Relaxed structures from a DFT study of these cases:
- In in place of one Ir atom in the top plane of the Ir(100) surface
- In in place of one Ir atom 1.8 Å below the Ir(100) surface
- In in place of one Ir atom 3.8 Å below the Ir(100) surface

They can include metastable forms, forms that only their symmetry keeps from distorting, and reference structures, such as a clean host or a free molecule. Many lattices were held, and may come from another functional. Learned potentials proposed many of the starting structures, and made any amorphous part.

A slab (1 In and 47 Ir atoms), relaxed in rev-vdW-DF2 with the first 16 atoms held:
48
Lattice="7.7231 0 0 0 7.7231 0 0 0 23.2" pbc="T T F"
Ir 1.931 0 5.5
Ir 5.792 0 5.5
Ir 0 1.931 5.5
Ir 3.862 1.931 5.5
Ir 1.931 3.862 5.5
Ir 5.792 3.862 5.5
Ir 0 5.792 5.5
Ir 3.862 5.792 5.5
Ir 0 0 7.431
Ir 3.862 0 7.431
Ir 1.931 1.931 7.431
Ir 5.792 1.931 7.431
Ir 0 3.862 7.431
Ir 3.862 3.862 7.431
Ir 1.931 5.792 7.431
Ir 5.792 5.792 7.431
Ir 5.792 3.865 9.348
Ir 3.865 5.792 9.348
Ir 7.719 5.792 9.348
Ir 5.792 7.72 9.348
Ir 3.869 1.931 9.359
Ir 7.715 1.931 9.359
Ir 1.931 3.869 9.359
Ir 1.931 7.715 9.359
Ir 0.004 0.004 11.288
Ir 3.858 0.004 11.289
Ir 1.931 1.931 11.306
Ir 5.792 1.931 11.284
Ir 0.004 3.858 11.289
Ir 3.858 3.858 11.289
Ir 1.931 5.792 11.284
Ir 5.792 5.793 11.289
Ir 1.931 0.012 13.242
Ir 5.792 0.009 13.205
Ir 0.012 1.931 13.242
Ir 3.85 1.931 13.243
Ir 1.931 3.85 13.242
Ir 5.793 3.853 13.204
Ir 0.009 5.793 13.204
Ir 3.853 5.793 13.204
Ir 1.931 5.792 15.05
Ir 5.793 5.792 15.045
Ir 5.793 1.931 15.05
Ir 3.897 3.897 15.06
Ir 7.688 3.897 15.06
Ir 3.896 7.688 15.06
Ir 7.689 7.689 15.06
In 1.931 1.932 15.688

A slab (1 In and 47 Ir atoms), relaxed in rev-vdW-DF2 with the first 16 atoms held:
48
Lattice="7.7231 0 0 0 7.7231 0 0 0 23.2" pbc="T T F"
Ir 1.931 0 5.5
Ir 5.792 0 5.5
Ir 0 1.931 5.5
Ir 3.862 1.931 5.5
Ir 1.931 3.862 5.5
Ir 5.792 3.862 5.5
Ir 0 5.792 5.5
Ir 3.862 5.792 5.5
Ir 0 0 7.431
Ir 3.862 0 7.431
Ir 1.931 1.931 7.431
Ir 5.792 1.931 7.431
Ir 0 3.862 7.431
Ir 3.862 3.862 7.431
Ir 1.931 5.792 7.431
Ir 5.792 5.792 7.431
Ir 1.931 0 9.338
Ir 5.793 3.862 9.338
Ir 5.793 0 9.359
Ir -0.001 1.93 9.353
Ir 3.862 1.93 9.353
Ir 1.931 3.862 9.367
Ir 3.862 5.793 9.353
Ir 7.722 5.793 9.353
Ir 3.867 0 11.297
Ir 7.718 0 11.298
Ir 1.931 1.894 11.268
Ir 5.793 1.926 11.297
Ir 3.898 3.861 11.268
Ir 7.687 3.862 11.268
Ir 1.931 5.829 11.268
Ir 5.793 5.798 11.297
Ir 3.893 1.9 13.25
Ir 7.692 1.9 13.25
In 1.931 3.861 13.214
Ir 3.893 5.823 13.25
Ir 7.692 5.824 13.25
Ir 1.932 0 13.257
Ir 5.793 0 13.271
Ir 5.792 3.862 13.257
Ir 0.004 0.001 15.099
Ir 3.859 0 15.098
Ir 1.931 1.917 15.124
Ir 5.792 1.935 15.099
Ir 3.876 3.862 15.124
Ir 7.708 3.862 15.124
Ir 1.931 5.807 15.124
Ir 5.793 5.79 15.098

A slab (1 In and 47 Ir atoms), relaxed in rev-vdW-DF2 with the first 16 atoms held:
48
Lattice="7.7231 0 0 0 7.7231 0 0 0 23.2" pbc="T T F"
Ir 1.931 0 5.5
Ir 5.792 0 5.5
Ir 0 1.931 5.5
Ir 3.862 1.931 5.5
Ir 1.931 3.862 5.5
Ir 5.792 3.862 5.5
Ir 0 5.792 5.5
Ir 3.862 5.792 5.5
Ir 0 0 7.431
Ir 3.862 0 7.431
Ir 1.931 1.931 7.431
Ir 5.792 1.931 7.431
Ir 0 3.862 7.431
Ir 3.862 3.862 7.431
Ir 1.931 5.792 7.431
Ir 5.792 5.792 7.431
Ir 3.862 1.902 9.335
Ir 1.901 3.862 9.335
Ir 5.822 3.862 9.335
Ir 3.862 5.822 9.335
Ir 1.935 0 9.36
Ir 5.789 0 9.36
Ir 0 1.934 9.36
Ir 0 5.789 9.36
Ir 0 0 11.317
Ir 3.862 0 11.311
Ir 1.89 1.89 11.31
Ir 5.833 1.89 11.31
Ir 0 3.861 11.311
In 3.861 3.862 11.305
Ir 1.89 5.833 11.31
Ir 5.833 5.833 11.31
Ir 1.936 -0.001 13.273
Ir 5.786 -0.001 13.273
Ir 0 1.936 13.273
Ir 3.861 1.915 13.305
Ir 1.915 3.861 13.306
Ir 5.807 3.861 13.306
Ir 0 5.786 13.273
Ir 3.862 5.807 13.306
Ir 3.862 -0.001 15.114
Ir 1.922 1.921 15.118
Ir 5.801 1.921 15.118
Ir 0 3.861 15.115
Ir 3.861 3.861 15.107
Ir 1.922 5.801 15.118
Ir 5.801 5.8 15.118
Ir 0 7.722 15.098
